Relaxed structures: Pm-3m ScPd3(111) on R-3m HgIn(01-12)

4 cells of ScPd3(111) on 6 of HgIn(01-12), with [1-21] along [01-1-1]; the film is strained by −0.8% and −1.8% in the plane and +1.2% along its normal. The learned potential PET-MAD placed the film on the substrate, for up to three pairs of terminations. DFT then relaxed up to 6 Å on each side of the interface, with the rest of the substrate held and the rest of the film rigid, and the same atoms of each slab alone.

The interface (30 Hg, 30 In, 72 Pd and 24 Sc atoms), relaxed in r2SCAN+rVV10:
156
Lattice="0 9.6322 0 -11.0099 0 0 0 0 38.4" pbc="T T F"
Hg -10.996 4.582 6.552
Hg -7.326 4.582 6.552
Hg -3.656 4.582 6.552
Hg -10.996 9.398 6.552
Hg -7.326 9.398 6.552
Hg -3.656 9.398 6.552
In -9.161 2.176 6.872
In -5.491 2.176 6.872
In -1.821 2.176 6.872
In -9.161 6.992 6.872
In -5.491 6.992 6.872
In -1.821 6.992 6.872
Hg -9.186 0.672 9.514
Hg -5.516 0.672 9.514
Hg -1.846 0.672 9.514
Hg -9.186 5.488 9.514
Hg -5.516 5.488 9.514
Hg -1.846 5.488 9.514
In -7.346 3.109 9.601
In -3.676 3.109 9.601
In -0.006 3.109 9.601
In -7.346 7.925 9.601
In -3.676 7.925 9.601
In -0.006 7.925 9.601
Hg -7.34 2.019 12.359
Hg -3.67 2.019 12.359
Hg 0 2.019 12.359
In -9.175 4.428 12.359
In -5.505 4.428 12.359
In -1.835 4.428 12.359
Hg -7.34 6.836 12.359
Hg -3.67 6.836 12.359
Hg 0 6.836 12.359
In -9.175 9.244 12.359
In -5.505 9.244 12.359
In -1.835 9.244 12.359
In -0.021 1.046 15.121
In -7.382 1.084 15.117
In -7.342 5.896 15.114
In -3.703 5.871 15.118
In -0.056 5.942 15.148
In -3.654 1.125 15.15
Hg -9.246 3.528 15.172
Hg -5.539 3.462 15.212
Hg -1.821 3.504 15.168
Hg -9.177 8.283 15.209
Hg -5.481 8.349 15.181
Hg -1.894 8.314 15.172
Hg -7.417 4.755 17.81
Hg -3.595 4.87 17.845
Hg -7.222 9.592 17.817
Hg -0.054 0.083 17.861
Hg -3.721 0.213 17.887
In -9.123 2.295 17.853
Hg -10.931 5.081 17.895
In -5.544 7.075 17.853
In -5.515 2.498 18.035
In -1.589 2.637 17.954
In -9.109 7.343 18.029
In -2.031 7.438 17.965
Pd -7.266 1.494 20.176
Pd -7.237 6.31 20.162
Pd -9.998 1.415 20.273
Pd -4.485 1.426 20.327
Pd -1.762 1.361 20.291
Pd -0.388 3.793 20.275
Pd -5.88 3.909 20.283
Pd -10.014 6.228 20.334
Pd -4.502 6.248 20.254
Pd -1.727 6.176 20.294
Pd -3.102 8.623 20.283
Pd -8.619 8.715 20.288
Sc -3.133 3.793 20.54
Sc -8.633 3.876 20.51
Sc -0.359 8.595 20.539
Sc -5.865 8.704 20.503
Pd -8.621 2.232 22.603
Sc -5.886 2.25 22.623
Pd -3.12 2.214 22.65
Sc -0.368 2.222 22.634
Pd -10.014 4.636 22.632
Pd -1.738 4.632 22.631
Pd -7.251 4.67 22.615
Pd -4.503 4.655 22.631
Sc -3.124 7.04 22.633
Sc -8.612 7.063 22.626
Pd -5.879 7.051 22.595
Pd -1.75 9.449 22.632
Pd -9.997 9.466 22.633
Pd -7.249 9.484 22.615
Pd -4.487 9.456 22.631
Pd -0.369 7.028 22.654
Sc -8.626 0.649 24.939
Pd -5.873 0.649 24.939
Sc -3.121 0.649 24.939
Pd -0.368 0.649 24.939
Pd -10.002 3.057 24.939
Pd -7.25 3.057 24.939
Pd -4.497 3.057 24.939
Pd -1.745 3.057 24.939
Pd -8.626 5.465 24.939
Sc -5.873 5.465 24.939
Pd -3.121 5.465 24.939
Sc -0.368 5.465 24.939
Pd -10.002 7.873 24.939
Pd -7.25 7.873 24.939
Pd -4.497 7.873 24.939
Pd -1.745 7.873 24.939
Pd -10.002 1.452 27.256
Pd -7.25 1.452 27.256
Pd -4.497 1.452 27.256
Pd -1.745 1.452 27.256
Sc -8.626 3.86 27.256
Pd -5.873 3.86 27.256
Sc -3.121 3.86 27.256
Pd -0.368 3.86 27.256
Pd -10.002 6.268 27.256
Pd -7.25 6.268 27.256
Pd -4.497 6.268 27.256
Pd -1.745 6.268 27.256
Pd -8.626 8.676 27.256
Sc -5.873 8.676 27.256
Pd -3.121 8.676 27.256
Sc -0.368 8.676 27.256
Pd -8.629 2.265 29.554
Sc -5.876 2.263 29.576
Pd -3.124 2.265 29.554
Sc -0.371 2.263 29.576
Pd -10.002 4.672 29.555
Pd -7.252 4.672 29.555
Pd -4.497 4.672 29.555
Pd -1.747 4.672 29.555
Sc -8.629 7.079 29.576
Pd -5.876 7.081 29.554
Sc -3.124 7.079 29.576
Pd -0.371 7.081 29.554
Pd -10.005 9.488 29.555
Pd -7.25 9.488 29.555
Pd -4.5 9.488 29.555
Pd -1.745 9.488 29.555
Sc -8.628 0.665 31.785
Pd -5.876 0.681 31.836
Sc -3.123 0.665 31.785
Pd -0.371 0.681 31.836
Pd -10.02 3.062 31.833
Pd -7.239 3.062 31.835
Pd -4.515 3.062 31.833
Pd -1.734 3.062 31.835
Pd -8.628 5.497 31.836
Sc -5.876 5.481 31.785
Pd -3.123 5.497 31.836
Sc -0.371 5.481 31.785
Pd -9.991 7.878 31.835
Pd -7.267 7.879 31.833
Pd -4.486 7.878 31.835
Pd -1.762 7.879 31.833

The strained slab of Pm-3m ScPd3(111) alone (72 Pd and 24 Sc atoms), relaxed in r2SCAN+rVV10:
96
Lattice="0 9.6322 0 -11.0099 0 0 0 0 25.6" pbc="T T F"
Pd -10.004 1.427 7.049
Pd -7.243 1.425 7.05
Pd -4.499 1.427 7.049
Pd -1.738 1.425 7.05
Pd -5.872 3.821 7.05
Pd -0.367 3.821 7.05
Pd -9.995 6.241 7.05
Pd -7.251 6.243 7.049
Pd -4.49 6.241 7.05
Pd -1.746 6.243 7.049
Pd -8.625 8.637 7.05
Pd -3.12 8.637 7.05
Sc -8.624 3.834 7.128
Sc -3.119 3.834 7.128
Sc -5.872 8.649 7.128
Sc -0.367 8.649 7.128
Pd -8.624 2.234 9.337
Sc -5.872 2.23 9.324
Pd -3.119 2.234 9.337
Sc -0.367 2.23 9.324
Pd -10.001 4.639 9.337
Pd -7.248 4.64 9.336
Pd -4.496 4.639 9.337
Pd -1.744 4.64 9.336
Sc -8.624 7.046 9.324
Sc -3.119 7.046 9.324
Pd -5.872 7.051 9.337
Pd -0.367 7.051 9.337
Pd -10.001 9.456 9.336
Pd -7.248 9.455 9.337
Pd -4.496 9.456 9.336
Pd -1.743 9.455 9.337
Sc -8.624 0.638 11.642
Pd -5.872 0.638 11.642
Sc -3.119 0.638 11.642
Pd -0.367 0.638 11.642
Pd -10.001 3.047 11.642
Pd -7.248 3.047 11.642
Pd -4.496 3.047 11.642
Pd -1.743 3.047 11.642
Pd -8.624 5.455 11.642
Sc -5.872 5.455 11.642
Pd -3.119 5.455 11.642
Sc -0.367 5.455 11.642
Pd -10.001 7.863 11.642
Pd -7.248 7.863 11.642
Pd -4.496 7.863 11.642
Pd -1.743 7.863 11.642
Pd -10.001 1.441 13.958
Pd -7.248 1.441 13.958
Pd -4.496 1.441 13.958
Pd -1.743 1.441 13.958
Sc -8.624 3.849 13.958
Pd -5.872 3.849 13.958
Sc -3.119 3.849 13.958
Pd -0.367 3.849 13.958
Pd -10.001 6.257 13.958
Pd -7.248 6.257 13.958
Pd -4.496 6.257 13.958
Pd -1.743 6.257 13.958
Pd -8.624 8.665 13.958
Sc -5.872 8.665 13.958
Pd -3.119 8.665 13.958
Sc -0.367 8.665 13.958
Pd -8.627 2.255 16.256
Sc -5.875 2.252 16.278
Pd -3.122 2.255 16.256
Sc -0.37 2.252 16.278
Pd -10.001 4.661 16.257
Pd -7.251 4.662 16.257
Pd -4.496 4.661 16.257
Pd -1.746 4.662 16.257
Sc -8.627 7.068 16.278
Pd -5.875 7.071 16.256
Sc -3.122 7.068 16.278
Pd -0.37 7.071 16.256
Pd -10.003 9.478 16.257
Pd -7.248 9.477 16.257
Pd -4.498 9.478 16.257
Pd -1.743 9.477 16.257
Sc -8.627 0.654 18.488
Pd -5.874 0.67 18.538
Sc -3.122 0.654 18.488
Pd -0.369 0.67 18.538
Pd -10.018 3.052 18.535
Pd -7.237 3.051 18.537
Pd -4.513 3.052 18.535
Pd -1.732 3.051 18.537
Pd -8.627 5.486 18.538
Sc -5.874 5.471 18.488
Pd -3.122 5.486 18.538
Sc -0.369 5.471 18.488
Pd -9.99 7.867 18.537
Pd -7.266 7.868 18.535
Pd -4.485 7.867 18.537
Pd -1.761 7.868 18.535
